Relaxed surfaces of NiTi6C4 (C2/m)

Miller indices refer to the conventional cell with roughly a = 16.9 Å, b = 3.1 Å, c = 5.3 Å, beta = 108.3°. A slab's termination, or an adsorbate's site, needn't be the most stable one. Unless it was free, the lattice is the bulk crystal's, which may come from another functional.

A (311) slab (20 C, 5 Ni and 30 Ti atoms), relaxed in r2SCAN:
55
Lattice="6.1802 0 0 0.0405 9.7614 0 0 0 24.0137" pbc="T T F"
Ti 0.035 0.599 7.231
C 4.62 1.83 7.456
C 1.576 1.862 7.505
C 1.56 4.897 7.62
C 4.653 4.946 7.593
Ti 3.068 0.469 7.658
Ti 3.098 3.369 7.718
Ti 6.192 3.412 7.731
Ni 1.454 8.384 7.676
Ti 0.062 6.271 7.77
Ti 3.051 6.275 7.75
Ni 0.047 9.582 9.414
Ti 4.644 1.811 9.645
Ti 1.558 1.786 9.692
C 0.023 3.257 9.803
C 3.096 3.257 9.814
Ti 4.652 4.833 9.826
C 3.123 6.4 9.807
C 6.191 6.369 9.834
Ti 1.569 4.794 9.854
Ti 4.689 7.798 9.936
Ti 1.551 7.751 9.951
Ti 3.113 3.364 11.931
Ti 6.192 3.351 11.885
Ni 4.64 1.469 12.007
C 1.555 4.762 12.005
C 4.664 4.772 12.019
Ti 6.2 6.336 12.019
Ti 3.121 6.364 11.995
C 1.586 7.937 12.009
C 4.657 7.928 11.995
Ti 3.129 9.348 12.128
Ti 6.208 9.336 12.083
Ti 1.59 4.948 14.063
Ti 4.632 4.901 14.077
C 3.13 6.33 14.18
C 6.198 6.299 14.207
Ti 1.571 7.905 14.159
Ti 4.669 7.866 14.188
C 0.045 9.442 14.199
C 3.118 9.442 14.21
Ti 1.542 1.152 14.321
Ti 4.636 1.127 14.369
Ni 3.094 3.118 14.6
Ti 3.079 6.428 16.244
Ni 1.686 4.315 16.338
Ti 0.089 6.424 16.263
Ti 0.042 9.33 16.296
Ti 3.129 9.287 16.283
Ti 0.032 2.469 16.356
C 1.581 7.802 16.394
C 4.668 7.753 16.421
C 1.524 1.076 16.509
C 4.661 1.108 16.557
Ti 3.066 2.339 16.783

A (100) slab (8 C, 2 Ni and 12 Ti atoms), relaxed in r2SCAN with the first 7 atoms held:
22
Lattice="3.085 0 0 0 5.3551 0 0 0 29.316" pbc="T T F"
C 0 1.789 12.719
C 1.543 4.494 12.72
Ti 1.543 0.924 13.81
Ti 0 3.576 13.783
Ni 1.543 2.713 15.506
Ti 0 1.849 17.228
Ti 1.543 4.501 17.201
Ni 0 0.167 7.295
Ti 0 1.734 9.074
Ti 1.543 4.546 9.051
C 0 3.584 10.096
C 1.543 0.914 10.168
Ti 1.543 2.706 11.41
Ti 0 0.011 11.455
C 1.543 0.931 18.284
C 0 3.637 18.289
Ti 0 0.051 19.564
Ti 1.543 2.731 19.578
C 0 1.838 20.892
C 1.543 4.516 20.902
Ti 1.543 0.949 21.906
Ti 0 3.62 21.91

A (30-1) slab (20 C, 5 Ni and 30 Ti atoms), relaxed in r2SCAN:
55
Lattice="3.085 0 0 0 19.4748 0 0 0 24.1058" pbc="T T F"
Ni 1.543 11.128 7.271
Ti 0 3.333 7.507
C 1.543 4.645 7.481
C 1.543 7.725 7.55
Ti 0 6.226 7.694
Ti 0 9.098 7.679
Ti 0 13.043 7.749
C 1.543 14.394 7.699
C 1.543 17.524 7.743
Ti 0 15.977 7.867
Ti 0 18.862 7.921
Ni 0 2.817 9.736
Ti 1.543 4.718 9.692
C 0 9.296 9.735
C 0 6.156 9.794
Ti 1.543 7.701 9.797
Ti 1.543 10.689 9.772
Ti 1.543 14.483 9.816
C 0 15.915 9.944
Ti 1.543 17.459 9.99
C 0 18.999 9.965
Ti 1.543 0.92 10.072
Ti 0 6.267 11.89
Ti 0 9.267 11.913
C 1.543 10.82 11.893
C 1.543 7.68 11.961
Ti 0 12.205 12.045
C 1.543 1.098 12.145
Ni 1.543 14.126 12.053
Ti 0 16.047 12.06
Ti 0 2.51 12.215
C 1.543 17.432 12.213
Ti 0 18.985 12.193
Ti 1.543 7.857 14.034
C 0 9.253 14.141
Ti 1.543 10.793 14.116
C 0 12.337 14.162
Ti 1.543 1.076 14.309
C 0 2.621 14.312
Ti 1.543 13.769 14.29
Ti 1.543 17.563 14.333
Ti 1.543 4.059 14.414
Ni 0 5.961 14.37
C 0 18.956 14.371
Ti 0 9.39 16.185
Ti 0 12.276 16.239
Ti 0 2.552 16.412
C 1.543 10.728 16.363
C 1.543 13.858 16.407
Ti 0 15.209 16.357
Ti 0 19.154 16.426
C 1.543 1.052 16.556
C 1.543 4.132 16.624
Ti 0 5.445 16.599
Ni 1.543 17.124 16.835

A (20-1) slab (12 C, 3 Ni and 18 Ti atoms), relaxed in r2SCAN:
33
Lattice="3.085 0 0 1.5425 8.573 0 0 0 29.3371" pbc="T T F"
Ti 3.085 4.413 7.516
C 1.543 5.655 7.81
Ti 3.085 7.099 8.465
C 1.543 8.543 8.733
Ti 1.543 1.27 9.223
Ni 3.085 3.225 9.459
Ti 1.543 5.083 9.96
C 3.085 6.435 10.45
Ti 1.543 7.919 10.896
C 1.543 0.886 11.297
Ti 3.085 2.19 11.749
Ti 3.085 5.963 12.485
C 1.543 7.295 12.964
Ti 1.543 0.245 13.384
C 3.085 1.747 13.801
Ti 1.543 3.047 14.335
Ni 3.085 4.952 14.669
Ti 1.543 6.857 15.002
C 3.085 8.157 15.536
Ti 3.085 1.086 15.953
C 1.543 2.609 16.373
Ti 3.085 3.941 16.852
Ti 3.085 7.714 17.588
C 3.085 0.445 18.04
Ti 1.543 1.984 18.442
C 3.085 3.469 18.887
Ti 1.543 4.821 19.377
Ni 3.085 6.678 19.879
Ti 3.085 0.061 20.115
C 1.543 1.361 20.604
Ti 3.085 2.804 20.872
C 1.543 4.249 21.528
Ti 3.085 5.491 21.821

A (100) slab (16 C, 4 Ni and 24 Ti atoms), relaxed in r2SCAN:
44
Lattice="3.085 0 0 0 10.7103 0 0 0 31.0112" pbc="T T F"
Ni 0 0.089 7.32
Ti 0 1.693 9.085
Ti 1.543 4.483 9.078
Ti 0 7.204 9.079
Ti 1.543 9.884 9.08
C 0 3.583 10.061
C 1.543 6.279 10.076
C 1.543 0.895 10.19
C 0 8.936 10.154
Ti 1.543 2.686 11.407
Ti 0 5.378 11.411
Ti 1.543 8.059 11.433
Ti 0 10.709 11.489
C 0 1.79 12.719
C 1.543 4.49 12.679
C 0 7.14 12.71
C 1.543 9.842 12.767
Ti 0 3.585 13.74
Ti 1.543 0.94 13.832
Ti 1.543 6.26 13.777
Ti 0 8.911 13.826
Ni 1.543 2.821 15.487
Ni 1.543 7.96 15.524
Ti 0 1.87 17.185
Ti 1.543 4.52 17.235
Ti 1.543 9.84 17.179
Ti 0 7.195 17.272
C 1.543 0.938 18.244
C 0 3.64 18.301
C 1.543 6.29 18.332
C 0 8.991 18.292
Ti 0 0.071 19.522
Ti 1.543 2.721 19.578
Ti 0 5.402 19.601
Ti 1.543 8.094 19.605
C 1.543 9.885 20.821
C 0 1.845 20.858
C 1.543 4.501 20.935
C 0 7.198 20.95
Ti 1.543 0.896 21.931
Ti 0 3.576 21.932
Ti 1.543 6.297 21.933
Ti 0 9.087 21.927
Ni 0 10.691 23.691

A (40-1) slab (12 C, 3 Ni and 18 Ti atoms), relaxed in r2SCAN:
33
Lattice="3.085 0 0 1.5425 11.4226 0 0 0 25.0659" pbc="T T F"
Ti 1.543 7.437 7.504
C 3.085 6.111 7.594
Ti 1.543 4.589 8.045
C 3.085 3.015 8.226
Ni 1.543 11.083 8.213
Ti 1.543 1.68 8.598
Ti 3.085 9.476 9.296
C 1.543 8.062 9.449
Ti 3.085 6.544 9.806
C 1.543 5.008 10.076
Ti 3.085 3.584 10.264
Ti 3.085 0.013 11.063
C 3.085 10.047 11.27
Ti 1.543 8.49 11.63
C 3.085 6.985 11.966
Ti 1.543 5.599 12.111
Ni 3.085 3.749 12.533
Ti 1.543 1.899 12.955
C 3.085 0.514 13.1
Ti 3.085 10.431 13.436
C 1.543 8.875 13.796
Ti 3.085 7.486 14.003
Ti 3.085 3.915 14.802
C 1.543 2.491 14.99
Ti 3.085 0.955 15.26
C 3.085 10.859 15.617
Ti 1.543 9.445 15.77
Ti 1.543 5.819 16.468
C 3.085 4.484 16.84
Ni 3.085 7.839 16.853
Ti 1.543 2.91 17.021
C 3.085 1.388 17.472
Ti 1.543 0.062 17.562

A (510) slab (20 C, 5 Ni and 30 Ti atoms), relaxed in r2SCAN:
55
Lattice="5.3551 0 0 -2.6425 11.2249 0 0 0 25.8193" pbc="T T F"
Ti 1.865 1.459 7.551
C 3.517 2.272 8.197
Ti 2.673 4.362 8.262
C 2.051 6.504 8.418
Ti -1.338 7.025 8.424
Ti 4.346 0.377 8.573
Ni 0.991 8.118 8.776
C -0.878 5.077 8.876
C 0.839 1.071 9.219
Ti -0.097 3.11 9.184
Ti -0.812 10.44 9.575
Ti 0.779 5.831 9.882
C 1.737 4.002 10.053
Ti 2.626 2.027 10.253
Ni 2.73 7.243 10.253
C 3.545 0.037 10.384
Ti 1.818 9.394 10.714
Ti 3.555 4.816 10.838
C 4.429 2.906 11.126
Ti -0.003 0.912 11.298
C -1.719 10.123 11.426
Ti -0.843 8.251 11.714
Ti 0.825 3.656 11.937
C 1.758 1.806 12.228
Ti 0.03 11.027 12.365
C 0.952 9.034 12.528
Ti 1.876 7.18 12.811
Ni 2.713 4.866 12.91
Ti 3.549 2.551 13.008
C 4.473 0.698 13.291
Ti 2.753 9.929 13.454
C -1.687 7.926 13.591
Ti -0.754 6.076 13.883
Ti 0.913 1.481 14.105
C -0.853 10.833 14.394
Ti 0.074 8.819 14.522
C 0.997 6.825 14.693
Ti 1.87 4.916 14.981
Ti 3.608 0.337 15.105
C 1.88 9.695 15.435
Ni 2.695 2.489 15.566
Ti 2.8 7.704 15.566
C 3.689 5.73 15.766
Ti -0.708 3.9 15.937
Ti -1.76 10.516 16.245
Ti 0.167 6.621 16.636
C -0.769 8.661 16.6
C 0.948 4.655 16.943
Ni 4.434 1.614 17.044
Ti 1.079 9.355 17.247
Ti 1.408 2.707 17.395
C 3.375 3.227 17.401
Ti 2.752 5.369 17.557
C 1.908 7.46 17.623
Ti -1.795 8.272 18.269

A (111) slab (20 C, 5 Ni and 30 Ti atoms), relaxed in r2SCAN with the first 20 atoms held:
55
Lattice="6.1802 0 0 1.5805 8.588 0 0 0 27.0761" pbc="T T F"
C 1.584 7.058 11.606
C 4.651 7.054 11.593
Ti 6.199 8.344 12.107
Ti 3.131 8.373 12.11
Ni 3.1 1.675 12.427
Ti 1.582 3.595 12.747
Ti 4.65 3.565 12.744
C 6.197 4.88 13.249
C 3.13 4.884 13.261
Ti 1.578 6.403 13.693
Ti 4.663 6.373 13.7
C 3.111 7.891 14.132
C 6.224 7.896 14.144
Ti 3.079 0.593 14.646
Ti 6.19 0.623 14.649
Ni 1.56 2.513 14.966
Ti 3.11 4.402 15.283
Ti 6.222 4.432 15.286
C 1.59 5.722 15.8
C 4.657 5.717 15.787
Ni 5.905 0.058 7.487
Ti 4.663 2.071 7.678
Ti 1.443 1.877 7.984
C 3.046 3.217 8.119
C 6.198 3.267 8.18
Ti 1.558 4.667 8.748
Ti 4.652 4.698 8.781
C 3.132 6.187 9.042
C 6.199 6.159 9.044
Ti 4.702 7.463 9.52
Ni 4.673 0.788 9.613
Ti 1.567 7.442 9.56
Ti 3.097 2.653 10.22
Ti 6.203 2.644 10.285
C 1.56 4.038 10.727
C 4.655 4.033 10.739
Ti 3.121 5.544 11.176
Ti 6.204 5.516 11.188
Ti 3.128 7.212 16.219
Ti 6.224 7.253 16.206
C 3.109 0.115 16.66
C 6.182 0.13 16.651
Ti 1.581 1.473 17.126
Ti 4.623 1.529 17.103
Ni 6.266 3.36 17.573
Ti 4.722 5.306 17.848
Ti 1.558 5.314 17.865
C 3.138 6.565 18.365
C 6.229 6.609 18.355
Ti 1.589 8.081 18.619
Ti 4.687 8.085 18.648
C 4.631 0.987 19.22
C 1.576 0.961 19.261
Ti 3.092 2.288 19.31
Ti 6.197 2.201 19.544

A (60-1) slab (16 C, 4 Ni and 24 Ti atoms), relaxed in r2SCAN with the first 17 atoms held:
44
Lattice="3.085 0 0 1.5425 15.6464 0 0 0 26.6899" pbc="T T F"
Ti 1.543 13.53 11.266
Ti 1.543 2.935 11.573
C 3.085 12.112 11.896
C 3.085 1.598 12.003
Ti 1.543 10.775 12.325
Ti 1.543 0.18 12.632
Ti 3.085 5.213 12.933
Ni 3.085 9.14 13.345
C 1.543 14.375 13.277
C 1.543 3.906 13.413
Ti 3.085 13.067 13.757
Ti 3.085 2.454 14.057
Ti 1.543 7.505 14.365
C 1.543 1.036 14.687
C 3.085 6.168 14.794
Ti 1.543 15.345 15.116
Ti 1.543 4.75 15.424
Ti 1.543 11.441 7.5
Ni 3.085 0.016 7.76
C 3.085 10.185 7.906
Ti 1.543 8.8 8.725
Ti 3.085 13.972 8.771
C 1.543 12.587 9.203
C 3.085 7.327 9.317
Ti 3.085 11.176 9.916
Ni 3.085 4.046 10.005
Ti 1.543 6.111 10.006
Ti 3.085 0.589 10.11
C 1.543 9.722 10.557
C 3.085 14.949 10.609
Ti 3.085 8.401 11.144
Ti 3.085 9.919 15.523
C 1.543 8.605 16.114
C 3.085 3.3 16.172
Ti 1.543 1.966 16.518
Ti 1.543 12.254 16.669
Ni 3.085 14.352 16.742
Ti 3.085 7.166 16.766
C 3.085 11.019 17.333
C 1.543 5.728 17.478
Ti 3.085 4.461 17.907
Ti 1.543 9.546 17.94
C 3.085 8.182 18.771
Ti 1.543 6.928 19.184
